Relaxed crystal structures

HgBeO2 (P42/mmc), relaxed in r2SCAN+rVV10:
{"group": "P4_2/mmc", "cell": {"a": 6.15, "c": 4.605}, "sites": [["Hg", "2d", 0.5, 0, 0], ["Be", "2e", 0, 0, 0.25], ["O", "4j", 0.1851, 0, 0]]}

Hg4SiO4 (I41/a), relaxed in r2SCAN+rVV10:
{"group": "I4_1/a", "origin": 1, "cell": {"a": 6.092, "c": 18.622}, "sites": [["Si", "4a", 0, 0, 0], ["O", "16f", -0.0007, 0.224, 0.0486], ["Hg", "16f", 0.3013, 0.2485, 0.1024]]}
